Relaxed surfaces of TaTe4 (P4/mcc)

Miller indices refer to the conventional cell with roughly a = 6.6 Å, c = 6.9 Å. A slab's termination, or an adsorbate's site, needn't be the most stable one. Unless it was free, the lattice is the bulk crystal's, which may come from another functional.

A (001) slab (4 Ta and 16 Te atoms), relaxed in r2SCAN+rVV10:
20
Lattice="6.5515 0 0 0 6.5515 0 0 0 28.6187" pbc="T T F"
Te 1.28 0.494 7.257
Te 5.271 6.057 7.257
Ta 0 0 9.585
Te 5.58 2.158 10.932
Te 0.972 4.393 10.932
Te 2.189 0.973 10.982
Te 4.362 5.578 10.982
Ta 0 0 12.723
Te 4.384 0.95 14.309
Te 0.95 2.167 14.31
Te 5.602 4.384 14.31
Te 2.167 5.602 14.309
Ta 0 0 15.896
Te 5.578 2.189 17.637
Te 0.973 4.362 17.637
Te 2.158 0.972 17.687
Te 4.393 5.58 17.687
Ta 0 0 19.034
Te 6.057 1.28 21.362
Te 0.494 5.271 21.362

A (211) slab (8 Ta and 32 Te atoms), relaxed in r2SCAN+rVV10:
40
Lattice="9.4854 0 0 -0.4352 11.5198 0 0 0 26.2599" pbc="T T F"
Te 3.999 9.948 7.425
Te 6.059 0.606 7.53
Te 0.657 11.253 8.034
Te 7.372 8.623 8.309
Ta 3.615 0.499 9.085
Te 1.98 2.625 9.512
Ta 5.785 10.37 9.83
Te 1.289 8.007 10.018
Te 8.974 5.837 10.176
Te 8.498 11.271 10.325
Te 5.477 7.555 10.373
Te 5.659 1.692 10.545
Te 3.136 4.832 11.009
Ta 8.094 8.488 11.039
Te 3.111 10.37 11.122
Ta 1.086 6.501 12.411
Te 6.323 10.069 12.618
Te 6.556 4.298 12.808
Te 3.887 7.251 12.971
Te 4.422 1.819 13.144
Te 0.538 9.188 13.116
Te 1.074 3.756 13.288
Te 7.889 6.709 13.452
Te 8.123 0.938 13.642
Ta 3.875 4.505 13.849
Te 1.849 0.637 15.138
Ta 6.352 2.518 15.221
Te 1.824 6.174 15.251
Te 8.787 9.315 15.715
Te 8.968 3.452 15.887
Te 5.513 11.255 15.935
Te 5.472 5.17 16.084
Te 3.671 3 16.242
Ta 8.66 0.637 16.43
Te 2.98 8.382 16.748
Ta 1.346 10.508 17.175
Te 7.074 2.383 17.951
Te 3.868 11.274 18.226
Te 8.386 10.401 18.73
Te 0.961 1.059 18.834

A (102) slab (8 Ta and 32 Te atoms), relaxed in r2SCAN+rVV10:
40
Lattice="6.5515 0 0 0 14.7898 0 0 0 26.1918" pbc="T T F"
Te 5.442 7.392 6.754
Te 1.11 14.787 6.754
Te 1.483 6.688 7.301
Te 5.069 14.082 7.301
Ta 6.409 0.947 8.961
Te 5.89 3.596 9.029
Ta 0.142 8.342 8.961
Te 0.661 10.991 9.029
Te 2.118 2.541 9.623
Te 4.433 9.936 9.623
Te 4.28 0.816 10.691
Te 2.271 8.211 10.691
Te 5.569 7.091 11.121
Te 0.983 14.486 11.121
Ta 0.005 2.463 11.683
Ta 6.546 9.858 11.683
Te 0.931 5.136 12.102
Te 5.62 12.53 12.102
Te 4.382 4.028 12.639
Te 2.169 11.423 12.639
Te 2.169 2.335 13.553
Te 4.382 9.73 13.553
Te 5.62 1.227 14.089
Te 0.931 8.622 14.089
Ta 6.546 3.899 14.508
Ta 0.005 11.294 14.508
Te 5.569 6.666 15.071
Te 0.983 14.061 15.071
Te 2.271 5.546 15.5
Te 4.28 12.941 15.5
Te 4.433 3.821 16.569
Te 2.118 11.216 16.569
Te 0.661 2.767 17.163
Ta 0.142 5.416 17.231
Te 5.89 10.162 17.163
Ta 6.409 12.811 17.231
Te 1.483 7.07 18.891
Te 5.069 14.465 18.891
Te 5.442 6.366 19.438
Te 1.11 13.761 19.438

A (210) slab (8 Ta and 32 Te atoms), relaxed in r2SCAN+rVV10:
40
Lattice="6.8593 0 0 0 14.6496 0 0 0 28.3217" pbc="T T F"
Te 3.43 11.851 7.753
Te 0 12.885 8.097
Te 0 10.156 8.194
Te 3.43 13.936 9.513
Te 3.43 9.286 9.939
Ta 1.711 11.632 10.012
Ta 5.148 11.632 10.012
Te 3.43 5.48 10.454
Te 0 7.199 10.858
Te 0 4.271 11.016
Te 0 13.564 11.302
Te 0 10.127 11.753
Te 3.43 11.744 12.314
Te 3.43 8.133 12.59
Ta 1.715 5.801 12.719
Ta 5.145 5.801 12.719
Te 3.43 3.497 12.754
Te 3.43 14.521 13.253
Te 0 1.554 13.777
Te 0 12.909 14.129
Te 0 7.6 14.192
Te 0 4.305 14.544
Te 3.43 5.989 15.068
Ta 1.715 0.059 15.602
Ta 5.145 0.059 15.602
Te 3.43 2.363 15.568
Te 3.43 12.376 15.732
Te 3.43 8.766 16.007
Te 0 10.383 16.569
Te 0 6.946 17.02
Te 0 1.588 17.305
Te 0 13.311 17.464
Te 3.43 0.38 17.868
Ta 1.711 8.877 18.31
Ta 5.148 8.877 18.31
Te 3.43 11.223 18.382
Te 3.43 6.574 18.809
Te 0 10.353 20.127
Te 0 7.624 20.224
Te 3.43 8.658 20.569

A (312) slab (12 Ta and 48 Te atoms), relaxed in r2SCAN+rVV10:
60
Lattice="11.528 0 0 -3.3652 14.4019 0 0 0 25.9469" pbc="T T F"
Te 8.574 2.956 7.442
Te -0.58 6.874 7.645
Te 6.417 11.117 7.711
Te 11.219 0.104 7.756
Te 1.287 4.891 7.945
Te 8.524 9.438 8.211
Ta 10.296 4.484 8.786
Te 7.608 5.327 9.23
Te 4.872 8.11 9.238
Ta 8.5 12.154 9.21
Te -0.882 13.815 9.293
Te 5.696 1.777 9.495
Te 4.472 14.344 9.74
Te -0.397 2.023 9.811
Ta 8.231 2.678 10.373
Ta 6.726 9.816 10.447
Te 3.961 10.366 10.918
Te 1.306 12.886 10.993
Te -1.869 10.474 11.077
Te 6.847 12.721 11.157
Te 2.064 7.114 11.375
Te 10.088 4.811 11.489
Te 4.199 5.072 11.462
Te 7.496 7.254 11.46
Ta 6.316 0.64 12.068
Ta 4.721 7.823 12.11
Te 6.569 3.538 12.486
Te 9.073 1.302 12.696
Te 1.007 3.749 12.699
Te 3.625 1.16 12.794
Te 6.44 9.913 13.248
Te 3.821 12.501 13.153
Te -1.627 12.359 13.251
Te 0.877 10.124 13.461
Ta 2.725 5.839 13.837
Ta 1.13 13.021 13.879
Te -0.049 6.407 14.487
Te 3.247 8.589 14.485
Te 8.887 8.851 14.458
Te 5.383 6.547 14.571
Te 0.6 0.94 14.79
Te 9.315 3.187 14.87
Te 6.141 0.775 14.954
Te 3.485 3.296 15.029
Ta 0.72 3.845 15.5
Ta -0.785 10.983 15.574
Te 7.844 11.639 16.136
Te -0.391 13.72 16.207
Te 1.75 11.884 16.452
Ta 10.474 1.507 16.737
Te 2.575 5.552 16.709
Te -0.162 8.334 16.717
Te 4.963 14.248 16.654
Ta 8.679 9.177 17.161
Te 10.451 4.224 17.736
Te 6.16 8.77 18.002
Te 1.029 2.545 18.236
Te 7.756 13.557 18.191
Te 8.027 6.787 18.302
Te -1.128 10.705 18.504

A (212) slab (10 Ta and 40 Te atoms), relaxed in r2SCAN+rVV10:
50
Lattice="9.4854 0 0 4.9603 13.9332 0 0 0 25.858" pbc="T T F"
Te 5.072 2.946 7.411
Te 4.54 5.633 7.453
Te 6.224 13.741 7.684
Te 9.925 3.566 7.877
Te 3.999 9.2 8.158
Te 12.444 11.763 8.193
Te 8.252 11.65 8.642
Ta 2.953 3.868 8.793
Ta 5.581 11.379 9.092
Te 10.716 5.95 9.609
Te 2.513 1.318 9.766
Te 9.952 9.53 9.969
Te 8.152 1.376 10.431
Te 7.392 4.115 10.569
Te 5.962 9.169 10.703
Ta 12.605 10.219 10.731
Ta 10.106 3.361 10.849
Te 4.937 12.576 11.323
Te 3.461 4.086 11.458
Te 12.141 7.558 11.651
Te 10.821 12.089 11.857
Te 5.107 1.79 12.336
Te 8.402 7.23 12.592
Ta 10.307 9.412 12.848
Te 7.621 10.416 12.801
Ta 7.793 2.628 13.01
Te 0.994 1.624 13.057
Te 9.699 4.81 13.266
Te 12.993 10.249 13.522
Te 12.239 13.884 14.001
Te 5.959 4.482 14.207
Te 5.154 7.953 14.4
Te 8.639 13.397 14.535
Ta 7.995 8.678 15.009
Ta 5.495 1.82 15.127
Te 2.653 2.871 15.155
Te 10.708 7.924 15.289
Te 9.948 10.664 15.427
Te 8.148 2.509 15.889
Te 6.102 10.722 16.092
Te 7.385 6.09 16.249
Ta 3.034 0.66 16.766
Ta 5.662 8.171 17.065
Te 0.363 0.39 17.216
Te 5.656 0.277 17.665
Te 4.615 2.839 17.7
Te 8.175 8.473 17.981
Te 7.351 12.232 18.174
Te 4.075 6.407 18.405
Te 3.542 9.094 18.447

A (302) slab (12 Ta and 48 Te atoms), relaxed in r2SCAN+rVV10:
60
Lattice="6.5515 0 0 0 24.3956 0 0 0 25.8526" pbc="T T F"
Te 1.152 5.664 7.292
Te 5.399 17.862 7.292
Te 5.879 9.887 7.403
Te 0.673 22.085 7.403
Te 5.086 5.332 8.062
Te 1.465 17.53 8.062
Te 2.121 9.333 8.509
Te 4.431 21.531 8.509
Ta 6.417 7.598 8.69
Ta 0.135 19.795 8.69
Te 5.995 0.661 9.183
Te 0.556 12.858 9.183
Te 2.157 0.072 10.2
Te 4.395 12.27 10.2
Te 4.284 8.377 10.267
Ta 6.54 10.351 10.267
Te 2.267 20.575 10.267
Ta 0.012 22.548 10.267
Te 0.597 3.507 11.081
Te 5.954 15.705 11.081
Te 0.954 7.61 11.201
Te 5.598 19.808 11.201
Te 4.556 2.893 11.888
Te 2.152 11.204 11.93
Te 1.995 15.091 11.888
Te 4.399 23.402 11.93
Ta 0.034 0.877 12.005
Ta 6.517 13.075 12.005
Te 5.565 6.286 12.947
Te 5.565 10.446 12.906
Te 0.987 18.484 12.947
Te 0.987 22.644 12.906
Ta 6.517 3.657 13.848
Ta 0.034 15.855 13.848
Te 2.152 5.528 13.922
Te 4.399 17.726 13.922
Te 1.995 1.641 13.964
Te 4.556 13.839 13.964
Te 0.954 9.122 14.652
Te 5.598 21.32 14.652
Te 5.954 1.027 14.772
Te 0.597 13.225 14.772
Ta 6.54 6.381 15.585
Te 4.284 8.355 15.585
Ta 0.012 18.579 15.585
Te 2.267 20.553 15.585
Te 4.395 4.462 15.653
Te 2.157 16.66 15.653
Te 0.556 3.874 16.669
Te 5.995 16.071 16.669
Ta 6.417 9.134 17.162
Ta 0.135 21.332 17.162
Te 2.121 7.399 17.343
Te 4.431 19.597 17.343
Te 5.086 11.4 17.79
Te 1.465 23.598 17.79
Te 5.879 6.845 18.449
Te 0.673 19.043 18.449
Te 1.152 11.068 18.561
Te 5.399 23.266 18.561

A (302) slab (18 Ta and 72 Te atoms), relaxed in r2SCAN+rVV10:
90
Lattice="6.5515 0 0 0 24.3956 0 0 0 31.3789" pbc="T T F"
Te 1.203 5.565 7.387
Te 5.893 9.789 7.435
Te 5.348 17.762 7.387
Te 0.658 21.987 7.435
Te 5.175 5.184 8.227
Te 1.376 17.382 8.227
Te 2.138 9.255 8.52
Te 4.414 21.453 8.52
Ta 6.455 7.519 8.745
Ta 0.096 19.717 8.745
Te 5.969 0.596 9.203
Te 0.582 12.794 9.203
Te 4.432 12.193 10.166
Te 2.119 24.391 10.166
Te 4.303 8.303 10.3
Ta 6.547 10.264 10.288
Te 2.249 20.501 10.3
Ta 0.005 22.462 10.288
Te 0.668 3.427 11.064
Te 5.884 15.624 11.064
Te 0.976 7.595 11.256
Te 5.575 19.793 11.256
Te 2.165 11.117 11.91
Te 4.386 23.315 11.91
Ta 0.015 0.791 11.994
Te 4.445 2.779 11.995
Ta 6.537 12.989 11.994
Te 2.106 14.977 11.995
Te 5.621 6.265 13.012
Te 5.559 10.452 12.952
Te 0.93 18.463 13.012
Te 0.993 22.65 12.952
Te 2.184 1.712 13.686
Te 4.368 13.91 13.686
Ta 0.001 3.536 13.772
Ta -0.001 15.733 13.772
Te 2.092 5.573 13.999
Te 4.46 17.771 13.999
Te 5.585 1.056 14.736
Te 0.966 13.254 14.736
Te 0.909 9.229 14.831
Te 5.643 21.427 14.831
Te 4.447 4.623 15.515
Te 2.104 16.821 15.515
Ta 6.543 6.607 15.689
Ta 0.009 18.804 15.689
Te 4.447 8.59 15.864
Te 2.104 20.788 15.864
Te 0.909 3.984 16.548
Te 5.643 16.182 16.548
Te 5.585 12.157 16.643
Te 0.966 24.355 16.643
Te 2.092 7.64 17.38
Te 4.46 19.837 17.38
Ta 0.001 9.678 17.607
Ta -0.001 21.875 17.607
Te 2.184 11.501 17.693
Te 4.368 23.699 17.693
Te 5.559 2.761 18.427
Te 5.621 6.948 18.367
Te 0.993 14.959 18.427
Te 0.93 19.145 18.367
Ta 6.537 0.224 19.385
Te 4.445 10.434 19.384
Ta 0.015 12.422 19.385
Te 2.106 22.632 19.384
Te 2.165 2.096 19.468
Te 4.386 14.294 19.468
Te 0.976 5.618 20.123
Te 5.575 17.816 20.123
Te 0.668 9.787 20.315
Te 5.884 21.984 20.315
Ta 6.547 2.949 21.091
Te 4.303 4.91 21.079
Ta 0.005 15.147 21.091
Te 2.249 17.108 21.079
Te 4.432 1.02 21.213
Te 2.119 13.218 21.213
Te 0.582 0.419 22.176
Te 5.969 12.617 22.176
Ta 6.455 5.694 22.634
Ta 0.096 17.892 22.634
Te 2.138 3.958 22.859
Te 4.414 16.156 22.859
Te 5.175 8.029 23.152
Te 1.376 20.227 23.152
Te 5.893 3.424 23.944
Te 0.658 15.622 23.944
Te 1.203 7.649 23.991
Te 5.348 19.846 23.991

A (100) slab (4 Ta and 16 Te atoms), relaxed in RPBE:
20
Lattice="7.026 0 0 0 6.7347 0 0 0 25.9214" pbc="T T F"
Te 3.513 0.613 7.503
Te 0 6.122 7.503
Te 0 2.112 8.651
Te 3.513 4.623 8.651
Ta 1.756 0 9.711
Ta 5.269 0 9.711
Te 3.513 2.166 10.604
Te 0 4.569 10.604
Te 0 0.981 11.843
Te 3.513 5.753 11.843
Te 3.513 0.981 14.078
Te 0 5.753 14.078
Te 0 2.166 15.317
Te 3.513 4.569 15.317
Ta 1.756 0 16.21
Ta 5.269 0 16.21
Te 3.513 2.112 17.271
Te 0 4.623 17.271
Te 0 0.613 18.418
Te 3.513 6.122 18.418

A (100) slab with N added as an adsorbate (1 N, 4 Ta and 16 Te atoms), relaxed in RPBE with the first 12 atoms held:
21
Lattice="0 6.7347 0 -7.026 0 0 0 0 25.9214" pbc="T T F"
Te -3.513 0.613 6.253
Te 0 6.122 6.253
Te 0 2.112 7.401
Te -3.513 4.623 7.401
Ta -5.269 0 8.461
Ta -1.756 0 8.461
Te -3.513 2.166 9.354
Te 0 4.569 9.354
Te 0 0.981 10.593
Te -3.513 5.753 10.593
Te -3.513 0.981 12.828
Te 0 5.753 12.828
Te -3.551 4.588 13.998
Te -7.015 2.01 14.19
Ta -1.788 6.675 15.014
Ta -5.183 6.701 15.086
Te -3.578 2.283 15.845
Te -6.932 4.512 15.966
N -1.574 0.453 16.943
Te -3.409 6.062 17.463
Te -6.557 0.407 17.642

A (100) slab with N added as an adsorbate (1 N, 4 Ta and 16 Te atoms), relaxed in RPBE with the first 12 atoms held:
21
Lattice="0 6.7347 0 -7.026 0 0 0 0 25.9214" pbc="T T F"
Te -3.513 0.613 6.253
Te 0 6.122 6.253
Te 0 2.112 7.401
Te -3.513 4.623 7.401
Ta -5.269 0 8.461
Ta -1.756 0 8.461
Te -3.513 2.166 9.354
Te 0 4.569 9.354
Te 0 0.981 10.593
Te -3.513 5.753 10.593
Te -3.513 0.981 12.828
Te 0 5.753 12.828
Te -6.989 2.134 13.942
Te -3.509 4.622 14.104
Ta -5.238 0.054 15.002
Ta -1.753 0.091 14.98
N -6.561 3.052 15.813
Te -3.508 2.212 15.997
Te -0.026 5.007 16.405
Te -7.019 1.348 17.009
Te -3.487 6.301 17.257

A (100) slab with C added as an adsorbate (1 C, 4 Ta and 16 Te atoms), relaxed in RPBE with the first 12 atoms held:
21
Lattice="0 6.7347 0 -7.026 0 0 0 0 25.9214" pbc="T T F"
Te -3.513 0.613 6.253
Te 0 6.122 6.253
Te 0 2.112 7.401
Te -3.513 4.623 7.401
Ta -5.269 0 8.461
Ta -1.756 0 8.461
Te -3.513 2.166 9.354
Te 0 4.569 9.354
Te 0 0.981 10.593
Te -3.513 5.753 10.593
Te -3.513 0.981 12.828
Te 0 5.753 12.828
Te -3.62 4.478 14.028
Te -6.958 1.978 14.26
Ta -1.896 6.551 14.876
Ta -5.139 6.663 15.18
Te -3.335 2.091 16.049
Te -7.005 4.559 15.997
C -1.741 0.477 16.867
Te -3.374 5.868 17.439
Te -6.807 0.598 17.704

A (100) slab with H added as an adsorbate (1 H, 4 Ta and 16 Te atoms), relaxed in RPBE with the first 12 atoms held:
21
Lattice="0 6.7347 0 -7.026 0 0 0 0 25.9214" pbc="T T F"
Te -3.513 0.613 6.253
Te 0 6.122 6.253
Te 0 2.112 7.401
Te -3.513 4.623 7.401
Ta -5.269 0 8.461
Ta -1.756 0 8.461
Te -3.513 2.166 9.354
Te 0 4.569 9.354
Te 0 0.981 10.593
Te -3.513 5.753 10.593
Te -3.513 0.981 12.828
Te 0 5.753 12.828
Te 0 2.108 14.056
Te -3.513 4.541 14.07
Ta -5.248 6.697 14.99
Ta -1.778 6.697 14.99
Te 0 4.528 15.889
Te -3.513 2.087 16.026
Te 0 0.836 17.162
Te -3.513 6.077 17.217
H 0 6.269 18.267

A (100) slab with H added as an adsorbate (1 H, 4 Ta and 16 Te atoms), relaxed in RPBE with the first 12 atoms held:
21
Lattice="0 6.7347 0 -7.026 0 0 0 0 25.9214" pbc="T T F"
Te -3.513 0.613 6.253
Te 0 6.122 6.253
Te 0 2.112 7.401
Te -3.513 4.623 7.401
Ta -5.269 0 8.461
Ta -1.756 0 8.461
Te -3.513 2.166 9.354
Te 0 4.569 9.354
Te 0 0.981 10.593
Te -3.513 5.753 10.593
Te -3.513 0.981 12.828
Te 0 5.753 12.828
Te -3.505 4.569 14.04
Te -7.012 2.142 14.084
Ta -5.236 0.005 14.99
Ta -1.758 6.722 14.976
Te -3.469 2.157 15.983
Te -6.996 4.566 15.959
H -5.706 1.097 16.619
Te -3.502 6.046 17.208
Te -0.274 0.581 17.352

A (100) slab with OH added as an adsorbate (1 H, 1 O, 4 Ta and 16 Te atoms), relaxed in RPBE with the first 12 atoms held:
22
Lattice="0 6.7347 0 -7.026 0 0 0 0 25.9214" pbc="T T F"
Te -3.513 0.613 6.253
Te 0 6.122 6.253
Te 0 2.112 7.401
Te -3.513 4.623 7.401
Ta -5.269 0 8.461
Ta -1.756 0 8.461
Te -3.513 2.166 9.354
Te 0 4.569 9.354
Te 0 0.981 10.593
Te -3.513 5.753 10.593
Te -3.513 0.981 12.828
Te 0 5.753 12.828
Te -7.025 2.1 14.1
Te -3.507 4.52 14.072
Ta -5.231 6.685 14.969
Ta -1.79 6.69 14.986
Te -7.02 4.583 15.912
Te -3.52 2.077 16.039
Te -0.008 0.929 17.046
Te -3.52 6.103 17.238
O -0.131 6.348 18.639
H -6.449 6.6 19.26

A (100) slab with OH added as an adsorbate (1 H, 1 O, 4 Ta and 16 Te atoms), relaxed in RPBE with the first 12 atoms held:
22
Lattice="0 6.7347 0 -7.026 0 0 0 0 25.9214" pbc="T T F"
Te -3.513 0.613 6.253
Te 0 6.122 6.253
Te 0 2.112 7.401
Te -3.513 4.623 7.401
Ta -5.269 0 8.461
Ta -1.756 0 8.461
Te -3.513 2.166 9.354
Te 0 4.569 9.354
Te 0 0.981 10.593
Te -3.513 5.753 10.593
Te -3.513 0.981 12.828
Te 0 5.753 12.828
Te -3.445 4.57 13.924
Te -7.021 2.043 14.2
Ta -5.196 6.63 14.943
Ta -1.822 0.044 15.085
Te -3.607 2.209 15.772
Te -6.983 4.645 16.031
O -1.132 0.902 16.943
Te -3.575 5.603 17.214
Te -5.936 0.404 17.645
H -1.758 0.71 17.667
